Relaxed structures from a DFT study of IrO3 adsorbed on Ir(211)

They can include metastable forms and reference structures, such as a clean host or a free molecule. Learned potentials proposed many of the starting structures, and made any amorphous part.

A slab (Ir73O3), relaxed in rev-vdW-DF2 with the first 36 atoms held:
76
Lattice="10.5678 0 0 -2.1136 10.3543 0 0 0 22.5" pbc="T T F"
Ir 9.511 0.863 6
Ir 7.397 2.589 6
Ir 5.284 4.314 6
Ir 3.17 6.04 6
Ir 1.057 7.766 6
Ir -1.057 9.492 6
Ir 3.523 0 6.788
Ir 1.409 1.726 6.788
Ir -0.705 3.451 6.788
Ir 7.75 5.177 6.788
Ir 5.636 6.903 6.788
Ir 3.523 8.629 6.788
Ir 5.988 0.863 7.575
Ir 3.875 2.589 7.575
Ir 1.761 4.314 7.575
Ir -0.352 6.04 7.575
Ir 8.102 7.766 7.575
Ir 5.988 9.492 7.575
Ir 0 0 8.363
Ir 8.454 1.726 8.363
Ir 6.341 3.451 8.363
Ir 4.227 5.177 8.363
Ir 2.114 6.903 8.363
Ir 0 8.629 8.363
Ir 2.466 0.863 9.151
Ir 0.352 2.589 9.151
Ir 8.806 4.314 9.151
Ir 6.693 6.04 9.151
Ir 4.579 7.766 9.151
Ir 2.466 9.492 9.151
Ir 7.045 0 9.938
Ir 4.932 1.726 9.938
Ir 2.818 3.451 9.938
Ir 0.705 5.177 9.938
Ir -1.409 6.903 9.938
Ir 7.045 8.629 9.938
Ir 9.493 0.841 10.718
Ir 7.386 2.565 10.724
Ir 5.268 4.3 10.712
Ir 3.16 6.027 10.713
Ir 1.046 7.747 10.712
Ir -1.077 9.476 10.724
Ir 1.374 1.701 11.478
Ir 9.846 3.413 11.478
Ir 7.733 5.159 11.45
Ir 5.615 6.877 11.456
Ir 3.501 8.602 11.456
Ir 1.395 10.334 11.45
Ir 3.879 2.591 12.245
Ir -0.351 6.045 12.245
Ir 6.006 0.855 12.266
Ir 1.759 4.311 12.26
Ir 8.091 7.781 12.266
Ir 5.984 9.485 12.286
Ir 8.437 1.746 13.138
Ir 6.344 3.456 13.129
Ir 4.233 5.182 13.132
Ir 2.118 6.909 13.132
Ir 0.004 8.633 13.129
Ir -2.09 10.341 13.138
Ir 2.482 0.843 13.771
Ir 0.398 2.644 13.849
Ir 8.784 4.326 13.771
Ir 6.685 6.017 13.772
Ir 4.571 7.756 13.779
Ir 2.445 9.479 13.772
Ir 4.848 1.696 14.494
Ir 2.832 3.407 14.499
Ir 0.658 5.182 14.499
Ir 9.146 6.814 14.494
Ir 7.03 8.489 14.58
Ir 4.798 10.312 14.58
Ir 9.387 0.71 15.55
O -0.044 2.103 15.776
O 7.561 0.582 16.235
O 7.511 9.25 16.236

A slab (Ir73O3), relaxed in rev-vdW-DF2 with the first 36 atoms held:
76
Lattice="10.5678 0 0 -2.1136 10.3543 0 0 0 22.5" pbc="T T F"
Ir 9.511 0.863 6
Ir 7.397 2.589 6
Ir 5.284 4.314 6
Ir 3.17 6.04 6
Ir 1.057 7.766 6
Ir -1.057 9.492 6
Ir 3.523 0 6.788
Ir 1.409 1.726 6.788
Ir -0.705 3.451 6.788
Ir 7.75 5.177 6.788
Ir 5.636 6.903 6.788
Ir 3.523 8.629 6.788
Ir 5.988 0.863 7.575
Ir 3.875 2.589 7.575
Ir 1.761 4.314 7.575
Ir -0.352 6.04 7.575
Ir 8.102 7.766 7.575
Ir 5.988 9.492 7.575
Ir 0 0 8.363
Ir 8.454 1.726 8.363
Ir 6.341 3.451 8.363
Ir 4.227 5.177 8.363
Ir 2.114 6.903 8.363
Ir 0 8.629 8.363
Ir 2.466 0.863 9.151
Ir 0.352 2.589 9.151
Ir 8.806 4.314 9.151
Ir 6.693 6.04 9.151
Ir 4.579 7.766 9.151
Ir 2.466 9.492 9.151
Ir 7.045 0 9.938
Ir 4.932 1.726 9.938
Ir 2.818 3.451 9.938
Ir 0.705 5.177 9.938
Ir -1.409 6.903 9.938
Ir 7.045 8.629 9.938
Ir 9.5 0.844 10.712
Ir 7.377 2.573 10.724
Ir 5.266 4.292 10.718
Ir 3.159 6.017 10.724
Ir 1.041 7.751 10.712
Ir -1.068 9.478 10.713
Ir 9.849 3.432 11.45
Ir 3.506 8.611 11.45
Ir 1.387 1.7 11.456
Ir 7.715 5.152 11.478
Ir 5.619 6.864 11.478
Ir 1.388 10.328 11.456
Ir -0.348 6.042 12.245
Ir 5.99 9.496 12.245
Ir 5.977 0.878 12.266
Ir 3.87 2.582 12.285
Ir 1.779 4.306 12.266
Ir 8.1 7.762 12.261
Ir 0.004 0.006 13.132
Ir 8.458 1.73 13.13
Ir 6.364 3.438 13.139
Ir 4.21 5.197 13.139
Ir 2.117 6.907 13.13
Ir 0.006 8.634 13.132
Ir 2.457 0.852 13.779
Ir 0.33 2.576 13.772
Ir 8.822 4.294 13.771
Ir 6.739 6.096 13.849
Ir 4.557 7.777 13.771
Ir 2.458 9.468 13.772
Ir 0.62 5.147 14.494
Ir -1.394 6.858 14.499
Ir 6.998 8.634 14.499
Ir 4.919 10.266 14.494
Ir 4.915 1.586 14.58
Ir 2.685 3.407 14.58
Ir 5.158 4.16 15.551
O 6.299 5.551 15.775
O 5.394 2.346 16.237
O 3.333 4.03 16.236

A slab (Ir73O3), relaxed in rev-vdW-DF2 with the first 36 atoms held:
76
Lattice="10.5678 0 0 -2.1136 10.3543 0 0 0 22.5" pbc="T T F"
Ir 9.511 0.863 6
Ir 7.397 2.589 6
Ir 5.284 4.314 6
Ir 3.17 6.04 6
Ir 1.057 7.766 6
Ir -1.057 9.492 6
Ir 3.523 0 6.788
Ir 1.409 1.726 6.788
Ir -0.705 3.451 6.788
Ir 7.75 5.177 6.788
Ir 5.636 6.903 6.788
Ir 3.523 8.629 6.788
Ir 5.988 0.863 7.575
Ir 3.875 2.589 7.575
Ir 1.761 4.314 7.575
Ir -0.352 6.04 7.575
Ir 8.102 7.766 7.575
Ir 5.988 9.492 7.575
Ir 0 0 8.363
Ir 8.454 1.726 8.363
Ir 6.341 3.451 8.363
Ir 4.227 5.177 8.363
Ir 2.114 6.903 8.363
Ir 0 8.629 8.363
Ir 2.466 0.863 9.151
Ir 0.352 2.589 9.151
Ir 8.806 4.314 9.151
Ir 6.693 6.04 9.151
Ir 4.579 7.766 9.151
Ir 2.466 9.492 9.151
Ir 7.045 0 9.938
Ir 4.932 1.726 9.938
Ir 2.818 3.451 9.938
Ir 0.705 5.177 9.938
Ir -1.409 6.903 9.938
Ir 7.045 8.629 9.938
Ir 9.494 0.847 10.715
Ir 7.387 2.568 10.719
Ir 5.264 4.301 10.701
Ir 3.157 6.031 10.709
Ir 1.048 7.753 10.71
Ir -1.065 9.475 10.7
Ir 1.381 1.708 11.476
Ir 9.848 3.429 11.498
Ir 7.739 5.145 11.48
Ir 5.612 6.879 11.456
Ir 3.5 8.603 11.458
Ir 1.394 10.329 11.458
Ir 8.111 7.775 12.247
Ir 5.986 0.855 12.255
Ir 3.898 2.578 12.276
Ir 1.748 4.302 12.261
Ir -0.367 6.018 12.267
Ir 5.971 9.499 12.27
Ir 8.464 1.731 13.089
Ir 6.309 3.482 13.061
Ir 4.214 5.177 13.119
Ir 2.111 6.899 13.149
Ir -0.004 8.627 13.138
Ir -2.1 10.325 13.068
Ir 2.5 0.846 13.777
Ir 6.671 6.056 13.771
Ir 4.56 7.759 13.78
Ir 2.423 9.453 13.77
Ir 0.38 2.557 13.878
Ir 8.771 4.357 13.877
Ir 2.799 3.386 14.502
Ir 0.7 5.153 14.515
Ir 9.095 6.899 14.506
Ir 6.993 8.562 14.502
Ir 4.875 1.77 14.578
Ir 4.948 10.218 14.581
O 8.164 3.66 15.646
Ir 8.434 1.8 15.671
O -0.286 1.913 15.659
O 6.39 1.403 15.786

A slab (Ir73O3), relaxed in rev-vdW-DF2 with the first 36 atoms held:
76
Lattice="10.5678 0 0 -2.1136 10.3543 0 0 0 22.5" pbc="T T F"
Ir 9.511 0.863 6
Ir 7.397 2.589 6
Ir 5.284 4.314 6
Ir 3.17 6.04 6
Ir 1.057 7.766 6
Ir -1.057 9.492 6
Ir 3.523 0 6.788
Ir 1.409 1.726 6.788
Ir -0.705 3.451 6.788
Ir 7.75 5.177 6.788
Ir 5.636 6.903 6.788
Ir 3.523 8.629 6.788
Ir 5.988 0.863 7.575
Ir 3.875 2.589 7.575
Ir 1.761 4.314 7.575
Ir -0.352 6.04 7.575
Ir 8.102 7.766 7.575
Ir 5.988 9.492 7.575
Ir 0 0 8.363
Ir 8.454 1.726 8.363
Ir 6.341 3.451 8.363
Ir 4.227 5.177 8.363
Ir 2.114 6.903 8.363
Ir 0 8.629 8.363
Ir 2.466 0.863 9.151
Ir 0.352 2.589 9.151
Ir 8.806 4.314 9.151
Ir 6.693 6.04 9.151
Ir 4.579 7.766 9.151
Ir 2.466 9.492 9.151
Ir 7.045 0 9.938
Ir 4.932 1.726 9.938
Ir 2.818 3.451 9.938
Ir 0.705 5.177 9.938
Ir -1.409 6.903 9.938
Ir 7.045 8.629 9.938
Ir 9.498 0.828 10.716
Ir 7.377 2.574 10.71
Ir 5.27 4.3 10.701
Ir 3.161 6.029 10.709
Ir 1.055 7.755 10.709
Ir -1.077 9.472 10.734
Ir 1.385 1.692 11.472
Ir 9.846 3.431 11.473
Ir 7.741 5.146 11.495
Ir 5.617 6.879 11.458
Ir 3.509 8.602 11.46
Ir 1.395 10.327 11.464
Ir 1.77 4.33 12.242
Ir 6.003 0.856 12.277
Ir 3.883 2.596 12.252
Ir -0.353 6.02 12.256
Ir 8.099 7.753 12.252
Ir 5.965 9.5 12.268
Ir 8.464 1.756 13.004
Ir 6.321 3.436 13.084
Ir 4.235 5.185 13.13
Ir 2.114 6.908 13.138
Ir 0.011 8.619 13.126
Ir 0.064 0.018 13.183
Ir 2.495 0.856 13.786
Ir 6.683 6.037 13.788
Ir 4.592 7.755 13.788
Ir 2.475 9.482 13.787
Ir 0.379 2.592 13.854
Ir 8.781 4.305 13.898
Ir 4.858 1.694 14.504
Ir 2.785 3.392 14.498
Ir 0.681 5.142 14.503
Ir 9.129 6.841 14.5
Ir 7.011 8.511 14.522
Ir 4.849 10.285 14.641
O 7.937 10.178 15.19
Ir 8.985 1.547 15.492
O 8.571 3.346 15.649
O 7.677 0.368 16.349
